Relaxed surfaces of AgSbTeO6 (P-31c)

Miller indices refer to the conventional cell with roughly a = 5.2 Å, c = 10.5 Å. A slab's termination, or an adsorbate's site, needn't be the most stable one. Unless it was free, the lattice is the bulk crystal's, which may come from another functional.

A (10-12) slab (6 Ag, 36 O, 6 Sb and 6 Te atoms), relaxed in r2SCAN:
54
Lattice="5.2499 0 0 0 13.8146 0 0 0 23.5457" pbc="T T F"
O 0.309 13.447 7.089
O 4.231 4.065 7.226
O 3.13 6.655 7.184
O 1.496 10.758 7.309
O 1.715 3.386 7.86
Te 2.719 5.066 7.928
Sb 5.165 11.859 7.926
O 4.13 10.123 8.003
Ag 2.034 0.696 8.178
Ag 4.982 7.804 8.357
O 1.027 5.662 8.709
O 3.401 12.429 8.716
Sb 0.055 3.911 8.869
Te 2.506 10.72 8.927
O 4.708 2.056 9.294
O 1.902 8.913 9.349
O 3.659 4.889 9.573
O 0.922 11.662 9.618
O 1.677 0.961 10.57
O 0.741 3.684 10.735
O 4.215 7.791 10.714
O 3.206 10.568 10.743
Te 0.072 1.901 11.135
Sb 2.546 8.758 11.246
O 4.366 0.234 11.415
O 1.529 7.063 11.567
Ag 2.625 4.837 11.773
Ag 0 11.744 11.773
O 3.721 2.611 11.978
O 0.884 9.439 12.131
Sb 2.704 0.915 12.299
Te 5.178 7.772 12.41
O 1.035 1.882 12.832
O 4.509 5.99 12.811
O 2.044 12.92 12.803
O 3.573 8.712 12.975
O 4.327 11.826 13.928
O 1.591 4.784 13.973
O 3.348 0.76 14.197
O 0.542 7.617 14.252
Te 2.744 12.768 14.619
Sb 5.195 5.763 14.677
O 4.222 4.012 14.837
O 1.849 11.059 14.83
Ag 0.268 1.869 15.189
Ag 3.216 8.977 15.368
O 1.12 13.365 15.542
Te 2.531 4.608 15.617
Sb 0.085 11.629 15.62
O 3.535 6.288 15.686
O 3.754 12.73 16.237
O 1.019 5.609 16.32
O 2.119 3.018 16.362
O 4.94 10.041 16.456

A (11-20) slab (8 Ag, 48 O, 8 Sb and 8 Te atoms), relaxed in r2SCAN:
72
Lattice="9.0931 0 0 0 10.4 0 0 0 24.3188" pbc="T T F"
O 6.681 2.275 6.659
O 2.412 7.475 6.659
O 2.502 2.285 6.766
Ag 4.605 2.4 6.845
O 6.591 7.485 6.766
Ag 4.488 7.6 6.845
O 0.112 1.303 7.754
O 8.981 6.503 7.754
Sb 7.638 2.447 8.22
Sb 1.455 7.647 8.22
Te 1.549 2.452 8.296
Te 7.544 7.652 8.296
O 0.093 3.693 8.559
O 9 8.893 8.559
O 2.763 3.664 9.196
O 6.404 3.661 9.237
O 2.689 8.861 9.237
O 6.33 8.864 9.196
O 1.825 1.412 9.872
O 7.41 1.442 9.911
O 1.684 6.642 9.911
O 7.268 6.612 9.872
O 4.662 1.569 10.181
O 4.431 6.769 10.181
Te 6.135 2.627 10.835
Ag 0.025 5.138 10.83
Te 2.958 7.827 10.835
Ag 9.068 10.338 10.83
Sb 3.132 2.632 10.858
Sb 5.961 7.832 10.858
O 4.675 3.737 11.493
O 4.418 8.937 11.493
O 7.483 3.66 11.788
O 1.61 8.86 11.788
O 1.745 3.656 11.866
O 7.348 8.856 11.866
O 2.936 1.54 12.531
O 6.292 1.543 12.453
O 2.801 6.743 12.453
O 6.157 6.74 12.531
O 0.128 1.463 12.826
O 8.965 6.663 12.826
Ag 4.571 0.062 13.488
Te 1.588 2.573 13.483
Sb 7.678 2.568 13.461
Ag 4.522 5.262 13.488
Sb 1.415 7.768 13.461
Te 7.505 7.773 13.483
O 0.116 3.631 14.138
O 8.977 8.831 14.138
O 2.863 3.758 14.408
O 6.372 3.788 14.446
O 2.721 8.988 14.446
O 6.23 8.958 14.408
O 1.858 1.539 15.082
O 7.31 1.536 15.123
O 1.783 6.736 15.123
O 7.236 6.739 15.082
O 4.64 1.507 15.76
O 4.453 6.707 15.76
Te 6.095 2.748 16.023
Te 2.998 7.948 16.023
Sb 3.092 2.753 16.099
Sb 6.001 7.953 16.099
O 4.659 3.897 16.565
O 4.435 9.097 16.565
Ag 0.059 2.8 17.474
Ag 9.034 8 17.474
O 7.049 2.915 17.553
O 2.044 8.115 17.553
O 2.135 2.925 17.66
O 6.958 8.125 17.66
